Relaxed structures from a DFT study of the reaction Hf(NO3)4 → HfN4O11* + O* (in which further bonds part too) on bare Ru(0001)

They can include metastable forms and reference structures, such as a clean host or a free molecule. Learned potentials proposed many of the starting structures, and made any amorphous part.

A slab (HfN4O12Ru64), relaxed in r2SCAN+rVV10 with the first 32 atoms held:
81
Lattice="10.788 0 0 -5.394 9.3427 0 0 0 27.5" pbc="T T F"
Ru 0 1.557 6
Ru 2.697 1.557 6
Ru 5.394 1.557 6
Ru 8.091 1.557 6
Ru -1.348 3.893 6
Ru 1.348 3.893 6
Ru 4.045 3.893 6
Ru 6.743 3.893 6
Ru -2.697 6.228 6
Ru 0 6.228 6
Ru 2.697 6.228 6
Ru 5.394 6.228 6
Ru -4.045 8.564 6
Ru -1.348 8.564 6
Ru 1.348 8.564 6
Ru 4.045 8.564 6
Ru 1.348 0.779 8.126
Ru 4.045 0.779 8.126
Ru 6.743 0.779 8.126
Ru 9.44 0.779 8.126
Ru 0 3.114 8.126
Ru 2.697 3.114 8.126
Ru 5.394 3.114 8.126
Ru 8.091 3.114 8.126
Ru -1.348 5.45 8.126
Ru 1.348 5.45 8.126
Ru 4.045 5.45 8.126
Ru 6.743 5.45 8.126
Ru -2.697 7.786 8.126
Ru 0 7.786 8.126
Ru 2.697 7.786 8.126
Ru 5.394 7.786 8.126
Ru 8.092 1.54 10.221
Ru -1.333 3.887 10.215
Ru 6.71 3.911 10.235
Ru -2.706 6.23 10.223
Ru 0.021 6.231 10.23
Ru 1.348 8.574 10.244
Ru 0.007 1.551 10.267
Ru 2.694 1.563 10.271
Ru 5.393 1.555 10.268
Ru 1.358 3.892 10.273
Ru 4.033 3.894 10.269
Ru 2.692 6.216 10.263
Ru 5.395 6.221 10.271
Ru -4.047 8.56 10.273
Ru -1.359 8.58 10.263
Ru 4.057 8.553 10.258
Ru 8.08 3.076 12.228
Ru -1.405 5.445 12.227
Ru 1.362 0.776 12.307
Ru 4.029 0.816 12.309
Ru 6.75 0.791 12.298
Ru 9.425 0.756 12.313
Ru 2.705 3.111 12.318
Ru 5.354 3.114 12.305
Ru 4.061 5.451 12.313
Ru -2.717 7.789 12.313
Ru 0.019 7.807 12.3
Ru 2.726 7.772 12.278
Ru 5.388 7.781 12.305
Ru -0.044 3.111 12.35
Ru 1.332 5.467 12.409
Ru 6.803 5.458 12.372
O -2.416 5.612 13.911
O 8.716 1.162 14.204
N 8.606 2.539 14.177
N 0.641 6.054 14.219
O -0.852 3.122 14.346
O 0.231 7.278 14.3
O 7.896 2.999 15.219
O 0.311 5.329 15.194
Hf -1.756 4.681 15.713
O 7.029 5.571 16.157
N -3.262 6.693 16.528
O -1.96 6.689 16.537
O -3.909 7.65 16.813
O -0.316 3.754 17.097
O -2.324 4.088 17.76
N -1.167 3.598 18.06
O -0.913 3.068 19.089

A slab (HfN4O12Ru64), relaxed in r2SCAN+rVV10 with the first 32 atoms held:
81
Lattice="10.788 0 0 -5.394 9.3427 0 0 0 27.5" pbc="T T F"
Ru 0 1.557 6
Ru 2.697 1.557 6
Ru 5.394 1.557 6
Ru 8.091 1.557 6
Ru -1.348 3.893 6
Ru 1.348 3.893 6
Ru 4.045 3.893 6
Ru 6.743 3.893 6
Ru -2.697 6.228 6
Ru 0 6.228 6
Ru 2.697 6.228 6
Ru 5.394 6.228 6
Ru -4.045 8.564 6
Ru -1.348 8.564 6
Ru 1.348 8.564 6
Ru 4.045 8.564 6
Ru 1.348 0.779 8.126
Ru 4.045 0.779 8.126
Ru 6.743 0.779 8.126
Ru 9.44 0.779 8.126
Ru 0 3.114 8.126
Ru 2.697 3.114 8.126
Ru 5.394 3.114 8.126
Ru 8.091 3.114 8.126
Ru -1.348 5.45 8.126
Ru 1.348 5.45 8.126
Ru 4.045 5.45 8.126
Ru 6.743 5.45 8.126
Ru -2.697 7.786 8.126
Ru 0 7.786 8.126
Ru 2.697 7.786 8.126
Ru 5.394 7.786 8.126
Ru 8.086 1.54 10.239
Ru -0.001 1.567 10.242
Ru 2.694 1.555 10.25
Ru 1.346 3.901 10.245
Ru 6.74 3.892 10.239
Ru -2.688 6.228 10.245
Ru 5.381 6.223 10.229
Ru 5.396 1.525 10.253
Ru -1.34 3.902 10.259
Ru 4.024 3.907 10.25
Ru -0.003 6.22 10.254
Ru 2.689 6.225 10.271
Ru -4.037 8.572 10.261
Ru -1.356 8.557 10.25
Ru 1.348 8.568 10.274
Ru 4.025 8.555 10.26
Ru 5.329 3.07 12.247
Ru 9.476 0.743 12.313
Ru 1.305 0.792 12.312
Ru 4.024 0.755 12.313
Ru 2.661 3.147 12.279
Ru 8.04 3.079 12.287
Ru 6.669 5.425 12.271
Ru 1.348 5.455 12.304
Ru -2.687 7.756 12.324
Ru 0.029 7.785 12.286
Ru 2.675 7.766 12.305
Ru 5.377 7.773 12.266
Ru 6.806 0.818 12.361
Ru 0.005 3.121 12.361
Ru -1.362 5.462 12.393
Ru 4.085 5.456 12.357
O -0.008 0.877 14.032
O 7.347 2.227 14.007
O 5.548 5.272 13.972
N -0.125 2.336 14.212
N -2.054 5.949 14.197
O -2.461 7.156 14.35
O 4.07 0.712 14.424
O 4.775 2.802 14.54
Hf 6.701 3.911 14.919
N 4.506 1.654 15.142
O -2.414 5.148 15.167
O -0.33 2.68 15.316
O 4.655 1.551 16.327
O 7.178 2.997 16.834
O 5.667 4.529 16.759
N 6.312 3.697 17.51
O 6.138 3.578 18.674

A slab (HfN4O12Ru64), relaxed in r2SCAN+rVV10 with the first 32 atoms held:
81
Lattice="10.788 0 0 -5.394 9.3427 0 0 0 27.5" pbc="T T F"
Ru 0 1.557 6
Ru 2.697 1.557 6
Ru 5.394 1.557 6
Ru 8.091 1.557 6
Ru -1.348 3.893 6
Ru 1.348 3.893 6
Ru 4.045 3.893 6
Ru 6.743 3.893 6
Ru -2.697 6.228 6
Ru 0 6.228 6
Ru 2.697 6.228 6
Ru 5.394 6.228 6
Ru -4.045 8.564 6
Ru -1.348 8.564 6
Ru 1.348 8.564 6
Ru 4.045 8.564 6
Ru 1.348 0.779 8.126
Ru 4.045 0.779 8.126
Ru 6.743 0.779 8.126
Ru 9.44 0.779 8.126
Ru 0 3.114 8.126
Ru 2.697 3.114 8.126
Ru 5.394 3.114 8.126
Ru 8.091 3.114 8.126
Ru -1.348 5.45 8.126
Ru 1.348 5.45 8.126
Ru 4.045 5.45 8.126
Ru 6.743 5.45 8.126
Ru -2.697 7.786 8.126
Ru 0 7.786 8.126
Ru 2.697 7.786 8.126
Ru 5.394 7.786 8.126
Ru 1.345 3.88 10.241
Ru 6.736 3.897 10.247
Ru -0.016 6.226 10.233
Ru 2.709 6.224 10.22
Ru 1.342 8.577 10.246
Ru -0.002 1.552 10.254
Ru 2.7 1.56 10.276
Ru 5.389 1.561 10.259
Ru 8.093 1.553 10.259
Ru -1.352 3.895 10.252
Ru 4.042 3.886 10.266
Ru -2.701 6.233 10.257
Ru 5.408 6.231 10.262
Ru -4.044 8.57 10.281
Ru -1.354 8.564 10.28
Ru 4.049 8.568 10.264
Ru 1.353 5.501 12.241
Ru 1.358 0.789 12.317
Ru 4.05 0.776 12.309
Ru 6.736 0.819 12.302
Ru 9.431 0.799 12.298
Ru -0.036 3.08 12.266
Ru 2.673 3.117 12.343
Ru 5.412 3.101 12.299
Ru 8.071 3.096 12.295
Ru 6.766 5.429 12.29
Ru 4.088 5.454 12.307
Ru -2.703 7.805 12.31
Ru 0.031 7.786 12.314
Ru 2.629 7.78 12.28
Ru 5.408 7.785 12.346
Ru -1.36 5.433 12.35
O 1.478 6.843 13.874
O -0.785 5.365 14.394
O 3.885 5.789 14.436
O 2.279 3.661 14.548
O 5.027 7.695 14.536
N 4.156 6.947 14.978
O 1.237 1.799 15.13
N -1.095 6.297 15.213
N 1.438 2.966 15.302
Hf 1.797 5.658 15.494
O 3.342 7.285 15.888
O -0.16 6.499 16.036
O 0.814 3.721 16.115
O 3.299 4.752 16.882
O 1.72 5.988 17.645
N 2.765 5.275 17.932
O 3.175 5.124 19.034

A slab (HfN4O12Ru64), relaxed in r2SCAN+rVV10 with the first 32 atoms held:
81
Lattice="10.788 0 0 -5.394 9.3427 0 0 0 27.5" pbc="T T F"
Ru 0 1.557 6
Ru 2.697 1.557 6
Ru 5.394 1.557 6
Ru 8.091 1.557 6
Ru -1.348 3.893 6
Ru 1.348 3.893 6
Ru 4.045 3.893 6
Ru 6.743 3.893 6
Ru -2.697 6.228 6
Ru 0 6.228 6
Ru 2.697 6.228 6
Ru 5.394 6.228 6
Ru -4.045 8.564 6
Ru -1.348 8.564 6
Ru 1.348 8.564 6
Ru 4.045 8.564 6
Ru 1.348 0.779 8.126
Ru 4.045 0.779 8.126
Ru 6.743 0.779 8.126
Ru 9.44 0.779 8.126
Ru 0 3.114 8.126
Ru 2.697 3.114 8.126
Ru 5.394 3.114 8.126
Ru 8.091 3.114 8.126
Ru -1.348 5.45 8.126
Ru 1.348 5.45 8.126
Ru 4.045 5.45 8.126
Ru 6.743 5.45 8.126
Ru -2.697 7.786 8.126
Ru 0 7.786 8.126
Ru 2.697 7.786 8.126
Ru 5.394 7.786 8.126
Ru -2.697 6.233 10.244
Ru 2.704 6.222 10.203
Ru -4.037 8.571 10.246
Ru -1.365 8.569 10.236
Ru 1.331 8.575 10.245
Ru 0.004 1.562 10.251
Ru 2.695 1.561 10.266
Ru 5.398 1.562 10.262
Ru 8.079 1.558 10.273
Ru -1.355 3.894 10.255
Ru 1.349 3.906 10.27
Ru 4.056 3.898 10.273
Ru 6.746 3.893 10.269
Ru -0.001 6.218 10.267
Ru 5.395 6.215 10.267
Ru 4.058 8.581 10.25
Ru 2.698 7.766 12.241
Ru 1.377 0.808 12.289
Ru 4.011 0.803 12.29
Ru 9.448 0.805 12.316
Ru 0.037 3.143 12.28
Ru 2.696 3.089 12.301
Ru 5.376 3.131 12.303
Ru -1.371 5.437 12.291
Ru 6.761 5.439 12.295
Ru 1.381 5.462 12.333
Ru 4.028 5.453 12.341
Ru -2.706 7.793 12.291
Ru -0.049 7.773 12.307
Ru 5.439 7.779 12.303
Ru 6.713 0.725 12.35
Ru 8.103 3.107 12.352
O 2.767 6.603 13.906
O -0.012 7.772 14.336
O 6.881 0.06 14.441
O 5.169 7.672 14.429
O 9.339 0.871 14.462
O 8.391 2.895 14.474
N 8.813 1.924 15.138
Hf 3.14 8.167 15.144
N 0.811 8.377 15.067
N 5.882 8.197 15.437
O -3.725 8.336 15.367
O 8.8 1.867 16.335
O 5.122 8.507 16.386
O 2.913 6.647 16.649
O 2.556 8.69 17.22
N 2.595 7.468 17.616
O 2.367 7.111 18.722

A slab (HfN4O12Ru64), relaxed in r2SCAN+rVV10 with the first 32 atoms held:
81
Lattice="10.788 0 0 -5.394 9.3427 0 0 0 27.5" pbc="T T F"
Ru 0 1.557 6
Ru 2.697 1.557 6
Ru 5.394 1.557 6
Ru 8.091 1.557 6
Ru -1.348 3.893 6
Ru 1.348 3.893 6
Ru 4.045 3.893 6
Ru 6.743 3.893 6
Ru -2.697 6.228 6
Ru 0 6.228 6
Ru 2.697 6.228 6
Ru 5.394 6.228 6
Ru -4.045 8.564 6
Ru -1.348 8.564 6
Ru 1.348 8.564 6
Ru 4.045 8.564 6
Ru 1.348 0.779 8.126
Ru 4.045 0.779 8.126
Ru 6.743 0.779 8.126
Ru 9.44 0.779 8.126
Ru 0 3.114 8.126
Ru 2.697 3.114 8.126
Ru 5.394 3.114 8.126
Ru 8.091 3.114 8.126
Ru -1.348 5.45 8.126
Ru 1.348 5.45 8.126
Ru 4.045 5.45 8.126
Ru 6.743 5.45 8.126
Ru -2.697 7.786 8.126
Ru 0 7.786 8.126
Ru 2.697 7.786 8.126
Ru 5.394 7.786 8.126
Ru 0.003 1.563 10.241
Ru 2.689 1.572 10.236
Ru 5.39 1.57 10.246
Ru 8.083 1.556 10.244
Ru -4.051 8.563 10.246
Ru -1.352 8.558 10.236
Ru -1.351 3.896 10.256
Ru 1.343 3.896 10.267
Ru 4.038 3.899 10.253
Ru 6.748 3.899 10.26
Ru -2.695 6.221 10.269
Ru -0.006 6.225 10.261
Ru 2.693 6.23 10.266
Ru 5.395 6.24 10.267
Ru 1.34 8.561 10.252
Ru 4.047 8.564 10.255
Ru 4.062 0.814 12.251
Ru 6.692 0.769 12.297
Ru 9.448 0.854 12.284
Ru 0.021 3.131 12.308
Ru 2.704 3.11 12.289
Ru 5.374 3.097 12.268
Ru 8.082 3.1 12.294
Ru -1.317 5.446 12.299
Ru 4.054 5.417 12.317
Ru 6.727 5.43 12.327
Ru 1.322 5.459 12.3
Ru -0.018 7.741 12.276
Ru -2.654 7.815 12.319
Ru 2.649 7.818 12.335
Ru 5.371 7.79 12.344
Ru 1.387 0.792 12.355
N 1.812 0.202 14.203
O 9.406 1.42 14.171
O 6.606 0.575 14.35
O 5.302 7.758 14.272
O -2.77 8.561 14.324
O 4.284 5.199 14.381
O 6.517 5.259 14.389
O 2.614 8.265 14.431
N 5.397 5.295 15.032
N 1.911 9.186 15.065
O 1.229 0.543 15.286
Hf 4.559 9.226 15.259
O 5.391 5.363 16.228
O 3.724 8.168 16.998
O 10.3 0.595 17.31
N 4.23 8.98 17.869
O 4.097 8.865 19.04

A slab (HfN4O12Ru64), relaxed in r2SCAN+rVV10 with the first 32 atoms held:
81
Lattice="10.788 0 0 -5.394 9.3427 0 0 0 27.5" pbc="T T F"
Ru 0 1.557 6
Ru 2.697 1.557 6
Ru 5.394 1.557 6
Ru 8.091 1.557 6
Ru -1.348 3.893 6
Ru 1.348 3.893 6
Ru 4.045 3.893 6
Ru 6.743 3.893 6
Ru -2.697 6.228 6
Ru 0 6.228 6
Ru 2.697 6.228 6
Ru 5.394 6.228 6
Ru -4.045 8.564 6
Ru -1.348 8.564 6
Ru 1.348 8.564 6
Ru 4.045 8.564 6
Ru 1.348 0.779 8.126
Ru 4.045 0.779 8.126
Ru 6.743 0.779 8.126
Ru 9.44 0.779 8.126
Ru 0 3.114 8.126
Ru 2.697 3.114 8.126
Ru 5.394 3.114 8.126
Ru 8.091 3.114 8.126
Ru -1.348 5.45 8.126
Ru 1.348 5.45 8.126
Ru 4.045 5.45 8.126
Ru 6.743 5.45 8.126
Ru -2.697 7.786 8.126
Ru 0 7.786 8.126
Ru 2.697 7.786 8.126
Ru 5.394 7.786 8.126
Ru -0.008 1.542 10.226
Ru 8.084 1.544 10.243
Ru -1.37 3.893 10.235
Ru 1.359 3.904 10.211
Ru 6.737 3.897 10.237
Ru 0.004 6.237 10.246
Ru -4.044 8.563 10.248
Ru 2.71 1.562 10.269
Ru 5.389 1.56 10.268
Ru 4.039 3.882 10.276
Ru -2.713 6.234 10.256
Ru 2.691 6.239 10.269
Ru 5.394 6.237 10.262
Ru -1.353 8.573 10.259
Ru 1.345 8.57 10.275
Ru 4.034 8.579 10.263
Ru 0.02 3.143 12.224
Ru 1.352 0.741 12.317
Ru 4.062 0.801 12.304
Ru 6.739 0.771 12.307
Ru 2.661 3.121 12.345
Ru 5.404 3.139 12.34
Ru 8.064 3.113 12.335
Ru -1.334 5.495 12.291
Ru 1.352 5.453 12.333
Ru 4.04 5.493 12.292
Ru 6.683 5.462 12.329
Ru -2.71 7.805 12.29
Ru 0.012 7.801 12.306
Ru 2.696 7.793 12.307
Ru 5.383 7.771 12.283
Ru 9.455 0.813 12.396
O 1.15 3.833 13.757
O 6.187 4.152 14.109
N -0.434 1.316 14.171
N 7.499 3.758 14.169
O -1.138 5.75 14.168
O 0.782 0.905 14.323
O -0.803 2.184 15.021
O 8.061 4.042 15.213
Hf -0.289 4.35 15.292
O 1.29 5.978 15.25
N 2.137 5.296 15.942
O 3.279 5.613 16.089
O 1.622 4.22 16.427
O -0.845 5.654 16.955
O -0.972 3.533 17.235
N -1.136 4.691 17.775
O -1.511 4.865 18.886

A slab (HfN4O12Ru64), relaxed in r2SCAN+rVV10 with the first 32 atoms held:
81
Lattice="10.788 0 0 -5.394 9.3427 0 0 0 27.5" pbc="T T F"
Ru 0 1.557 6
Ru 2.697 1.557 6
Ru 5.394 1.557 6
Ru 8.091 1.557 6
Ru -1.348 3.893 6
Ru 1.348 3.893 6
Ru 4.045 3.893 6
Ru 6.743 3.893 6
Ru -2.697 6.228 6
Ru 0 6.228 6
Ru 2.697 6.228 6
Ru 5.394 6.228 6
Ru -4.045 8.564 6
Ru -1.348 8.564 6
Ru 1.348 8.564 6
Ru 4.045 8.564 6
Ru 1.348 0.779 8.126
Ru 4.045 0.779 8.126
Ru 6.743 0.779 8.126
Ru 9.44 0.779 8.126
Ru 0 3.114 8.126
Ru 2.697 3.114 8.126
Ru 5.394 3.114 8.126
Ru 8.091 3.114 8.126
Ru -1.348 5.45 8.126
Ru 1.348 5.45 8.126
Ru 4.045 5.45 8.126
Ru 6.743 5.45 8.126
Ru -2.697 7.786 8.126
Ru 0 7.786 8.126
Ru 2.697 7.786 8.126
Ru 5.394 7.786 8.126
Ru -0.008 1.566 10.24
Ru 2.696 1.554 10.243
Ru 5.378 6.207 10.207
Ru -4.036 8.582 10.194
Ru 4.016 8.583 10.246
Ru 5.396 1.549 10.278
Ru 8.088 1.565 10.264
Ru -1.35 3.898 10.262
Ru 1.34 3.899 10.256
Ru 4.052 3.883 10.256
Ru 6.747 3.9 10.271
Ru -2.694 6.224 10.257
Ru 0.001 6.242 10.268
Ru 2.697 6.243 10.269
Ru -1.341 8.569 10.286
Ru 1.351 8.562 10.267
Ru 5.472 7.761 12.189
Ru 1.384 0.813 12.336
Ru 4.015 0.78 12.348
Ru 6.784 0.789 12.342
Ru 9.442 0.822 12.337
Ru 0 3.146 12.292
Ru 2.665 3.126 12.256
Ru 5.395 3.117 12.315
Ru 8.119 3.161 12.286
Ru -1.321 5.445 12.303
Ru 1.317 5.447 12.299
Ru 4.045 5.389 12.308
Ru 6.736 5.517 12.319
Ru -2.716 7.75 12.292
Ru 0.015 7.765 12.306
Ru 2.736 7.744 12.393
O 6.361 7.125 13.889
N 1.985 0.608 14.21
O 3.214 7.612 14.288
O 3.241 0.726 14.418
O 9.273 0.828 14.446
O 7.106 0.903 14.408
O 5.254 3.17 14.383
O 4.194 5.13 14.414
Hf 4.927 8.202 14.944
N 8.105 0.843 15.109
N 4.695 4.125 15.051
O 1.28 0.262 15.202
O 4.641 4.073 16.247
O 5.485 6.94 16.597
O 4.482 8.801 17.009
N 5.014 7.735 17.516
O 5.071 7.504 18.674

A slab (HfN4O12Ru64), relaxed in r2SCAN+rVV10 with the first 32 atoms held:
81
Lattice="10.788 0 0 -5.394 9.3427 0 0 0 27.5" pbc="T T F"
Ru 0 1.557 6
Ru 2.697 1.557 6
Ru 5.394 1.557 6
Ru 8.091 1.557 6
Ru -1.348 3.893 6
Ru 1.348 3.893 6
Ru 4.045 3.893 6
Ru 6.743 3.893 6
Ru -2.697 6.228 6
Ru 0 6.228 6
Ru 2.697 6.228 6
Ru 5.394 6.228 6
Ru -4.045 8.564 6
Ru -1.348 8.564 6
Ru 1.348 8.564 6
Ru 4.045 8.564 6
Ru 1.348 0.779 8.126
Ru 4.045 0.779 8.126
Ru 6.743 0.779 8.126
Ru 9.44 0.779 8.126
Ru 0 3.114 8.126
Ru 2.697 3.114 8.126
Ru 5.394 3.114 8.126
Ru 8.091 3.114 8.126
Ru -1.348 5.45 8.126
Ru 1.348 5.45 8.126
Ru 4.045 5.45 8.126
Ru 6.743 5.45 8.126
Ru -2.697 7.786 8.126
Ru 0 7.786 8.126
Ru 2.697 7.786 8.126
Ru 5.394 7.786 8.126
Ru 5.403 1.538 10.23
Ru 4.04 3.901 10.222
Ru 6.755 3.882 10.214
Ru -2.681 6.236 10.221
Ru 5.362 6.248 10.233
Ru -1.357 8.561 10.244
Ru -0.006 1.556 10.271
Ru 2.679 1.558 10.264
Ru 8.097 1.55 10.274
Ru -1.339 3.89 10.267
Ru 1.352 3.896 10.273
Ru 0.016 6.225 10.258
Ru 2.703 6.231 10.27
Ru -4.043 8.567 10.269
Ru 1.357 8.576 10.263
Ru 4.039 8.575 10.269
Ru 5.37 3.166 12.226
Ru 6.767 5.479 12.225
Ru 1.308 0.774 12.309
Ru 4.037 0.752 12.301
Ru 9.446 0.773 12.319
Ru 0.009 3.104 12.307
Ru 2.684 3.129 12.313
Ru -1.335 5.474 12.313
Ru 1.35 5.457 12.305
Ru -2.703 7.77 12.3
Ru 0.027 7.768 12.278
Ru 2.705 7.772 12.312
Ru 5.375 7.82 12.305
Ru 6.721 0.786 12.41
Ru 8.073 3.156 12.351
Ru 4.069 5.394 12.372
O 4.719 3.962 13.908
N 5.867 1.095 14.219
N 7.492 5.301 14.175
O -2.052 5.905 14.198
O 4.601 0.837 14.3
O 7.661 3.861 14.351
O 6.33 1.747 15.191
O 6.736 5.687 15.215
Hf 5.852 3.86 15.71
O 4.077 5.152 16.142
O 4.006 3.036 16.527
N 3.352 4.161 16.508
O 2.196 4.243 16.779
O 7.355 3.072 17.114
O 6.061 4.653 17.756
N 7.048 3.883 18.075
O 7.607 3.916 19.119

A slab (HfN4O12Ru64), relaxed in r2SCAN+rVV10 with the first 32 atoms held:
81
Lattice="10.788 0 0 -5.394 9.3427 0 0 0 27.5" pbc="T T F"
Ru 0 1.557 6
Ru 2.697 1.557 6
Ru 5.394 1.557 6
Ru 8.091 1.557 6
Ru -1.348 3.893 6
Ru 1.348 3.893 6
Ru 4.045 3.893 6
Ru 6.743 3.893 6
Ru -2.697 6.228 6
Ru 0 6.228 6
Ru 2.697 6.228 6
Ru 5.394 6.228 6
Ru -4.045 8.564 6
Ru -1.348 8.564 6
Ru 1.348 8.564 6
Ru 4.045 8.564 6
Ru 1.348 0.779 8.126
Ru 4.045 0.779 8.126
Ru 6.743 0.779 8.126
Ru 9.44 0.779 8.126
Ru 0 3.114 8.126
Ru 2.697 3.114 8.126
Ru 5.394 3.114 8.126
Ru 8.091 3.114 8.126
Ru -1.348 5.45 8.126
Ru 1.348 5.45 8.126
Ru 4.045 5.45 8.126
Ru 6.743 5.45 8.126
Ru -2.697 7.786 8.126
Ru 0 7.786 8.126
Ru 2.697 7.786 8.126
Ru 5.394 7.786 8.126
Ru 2.685 1.538 10.228
Ru -0.014 1.563 10.21
Ru 5.388 1.554 10.228
Ru 4.058 3.897 10.204
Ru 6.758 3.909 10.229
Ru 2.685 6.23 10.246
Ru 5.401 6.222 10.242
Ru 8.09 1.547 10.265
Ru -1.338 3.893 10.264
Ru 1.328 3.895 10.263
Ru -2.694 6.239 10.28
Ru -0.002 6.23 10.271
Ru -4.057 8.57 10.28
Ru -1.361 8.591 10.286
Ru 1.328 8.567 10.257
Ru 4.039 8.566 10.261
Ru 6.754 0.745 12.3
Ru 5.407 3.12 12.267
Ru 8.046 3.129 12.28
Ru 2.756 3.151 12.273
Ru -1.343 5.418 12.321
Ru 1.329 5.421 12.332
Ru 6.771 5.414 12.274
Ru 4.04 5.452 12.282
Ru 5.368 7.696 12.345
Ru -2.698 7.779 12.325
Ru -0.002 7.807 12.314
Ru 2.655 7.834 12.277
Ru 1.334 0.724 12.439
Ru 9.333 0.73 12.353
Ru -0.017 3.167 12.354
Ru 4.005 0.765 12.62
O -0.155 1.583 13.519
O 4.173 2.589 13.764
N 2.535 0.631 13.944
O 4.134 5.324 14.406
O 5.124 7.308 14.514
O 1.528 5.234 14.759
O 2.424 1.346 15.026
Hf 2.866 3.425 15.091
N 4.61 6.346 15.132
N 0.453 4.652 15.248
O -0.626 5.172 15.225
O 0.675 3.438 15.569
O 4.527 6.283 16.329
O 4.584 3.205 16.387
O 2.76 3.979 17.216
N 4 3.687 17.446
O 4.539 3.837 18.486

A slab (HfN4O12Ru64), relaxed in r2SCAN+rVV10 with the first 32 atoms held:
81
Lattice="10.788 0 0 -5.394 9.3427 0 0 0 27.5" pbc="T T F"
Ru 0 1.557 6
Ru 2.697 1.557 6
Ru 5.394 1.557 6
Ru 8.091 1.557 6
Ru -1.348 3.893 6
Ru 1.348 3.893 6
Ru 4.045 3.893 6
Ru 6.743 3.893 6
Ru -2.697 6.228 6
Ru 0 6.228 6
Ru 2.697 6.228 6
Ru 5.394 6.228 6
Ru -4.045 8.564 6
Ru -1.348 8.564 6
Ru 1.348 8.564 6
Ru 4.045 8.564 6
Ru 1.348 0.779 8.126
Ru 4.045 0.779 8.126
Ru 6.743 0.779 8.126
Ru 9.44 0.779 8.126
Ru 0 3.114 8.126
Ru 2.697 3.114 8.126
Ru 5.394 3.114 8.126
Ru 8.091 3.114 8.126
Ru -1.348 5.45 8.126
Ru 1.348 5.45 8.126
Ru 4.045 5.45 8.126
Ru 6.743 5.45 8.126
Ru -2.697 7.786 8.126
Ru 0 7.786 8.126
Ru 2.697 7.786 8.126
Ru 5.394 7.786 8.126
Ru -2.705 6.232 10.222
Ru -0.01 6.209 10.245
Ru -1.368 8.57 10.237
Ru 1.359 8.574 10.249
Ru 4.043 8.58 10.243
Ru 5.387 1.548 10.267
Ru -0.007 1.566 10.262
Ru 2.69 1.556 10.261
Ru 8.092 1.553 10.254
Ru -1.348 3.888 10.258
Ru 1.345 3.901 10.262
Ru 4.04 3.892 10.257
Ru 6.74 3.904 10.262
Ru 2.689 6.223 10.259
Ru 5.396 6.224 10.26
Ru -4.029 8.56 10.273
Ru 1.324 0.802 12.301
Ru 6.752 0.797 12.347
Ru 9.478 0.826 12.287
Ru -0.01 3.129 12.302
Ru 2.705 3.093 12.301
Ru 5.37 3.136 12.297
Ru 8.1 3.083 12.289
Ru -1.315 5.387 12.35
Ru 4.075 5.402 12.28
Ru 0.018 7.787 12.287
Ru 2.732 7.783 12.301
Ru 5.376 7.812 12.32
Ru 4.023 0.83 12.377
Ru 6.662 5.396 12.359
Ru 1.296 5.478 12.364
Ru -2.696 7.813 12.429
O -2.727 6.109 13.539
N -1.244 8.572 13.607
O 6.737 0.744 14.314
O 5.216 7.487 14.436
O 3.073 7.988 14.429
O 1.072 6.264 14.49
O -1.058 8.502 14.905
N 4.118 7.423 15.044
Hf 1.03 8.455 15.245
O 0.42 4.486 15.631
N 0.644 5.657 15.614
O 3.962 6.895 16.107
O 0.511 6.472 16.553
O 2.292 8.925 16.95
O 5.585 0.002 17.056
N 6.718 0.068 17.67
O 6.868 0.516 18.754

A slab (HfN4O12Ru64), relaxed in r2SCAN+rVV10 with the first 32 atoms held:
81
Lattice="10.788 0 0 -5.394 9.3427 0 0 0 27.5" pbc="T T F"
Ru 0 1.557 6
Ru 2.697 1.557 6
Ru 5.394 1.557 6
Ru 8.091 1.557 6
Ru -1.348 3.893 6
Ru 1.349 3.893 6
Ru 4.046 3.893 6
Ru 6.743 3.893 6
Ru -2.697 6.229 6
Ru 0 6.229 6
Ru 2.697 6.229 6
Ru 5.394 6.229 6
Ru -4.045 8.564 6
Ru -1.348 8.564 6
Ru 1.349 8.564 6
Ru 4.046 8.564 6
Ru 1.349 0.779 8.126
Ru 4.045 0.779 8.126
Ru 6.743 0.779 8.126
Ru 9.44 0.779 8.126
Ru 0 3.114 8.126
Ru 2.697 3.114 8.126
Ru 5.394 3.114 8.126
Ru 8.091 3.114 8.126
Ru -1.348 5.45 8.126
Ru 1.349 5.45 8.126
Ru 4.046 5.45 8.126
Ru 6.743 5.45 8.126
Ru -2.697 7.786 8.126
Ru 0 7.786 8.126
Ru 2.697 7.786 8.126
Ru 5.394 7.786 8.126
Ru -0.014 1.554 10.248
Ru -1.353 3.894 10.247
Ru 1.351 3.884 10.25
Ru 1.334 8.568 10.239
Ru 4.053 8.577 10.218
Ru 2.696 1.563 10.275
Ru 5.38 1.563 10.262
Ru 8.093 1.557 10.263
Ru 4.045 3.899 10.259
Ru 6.737 3.896 10.258
Ru -2.702 6.231 10.253
Ru -0.008 6.236 10.257
Ru 2.692 6.218 10.262
Ru 5.386 6.214 10.255
Ru -4.036 8.573 10.256
Ru -1.348 8.567 10.254
Ru 1.388 0.78 12.295
Ru 4.025 0.781 12.306
Ru 6.71 0.831 12.29
Ru -0.016 3.108 12.317
Ru 2.724 3.091 12.295
Ru 5.397 3.109 12.301
Ru 8.067 3.132 12.299
Ru 1.308 5.407 12.305
Ru -1.413 5.463 12.274
Ru 6.754 5.453 12.294
Ru -2.682 7.784 12.292
Ru -0.001 7.798 12.35
Ru 2.724 7.819 12.268
Ru 5.444 7.8 12.293
Ru 9.369 0.787 12.364
Ru 4.026 5.468 12.396
N 3.568 8.722 13.925
O 4.923 8.47 14.121
O 3.812 5.748 14.332
O -0.213 3.373 14.435
O 1.22 5.045 14.439
O 0.49 7.571 14.45
N 0.213 4.395 15.032
O 2.938 8.782 15.096
Hf 2.455 6.723 15.268
O -0.889 8.941 15.503
N 0.037 8.189 15.557
O -0.228 4.805 16.066
O 0.709 7.874 16.558
O 2.353 5.314 16.926
O 3.581 7.063 17.098
N 3.185 5.973 17.673
O 3.536 5.617 18.745
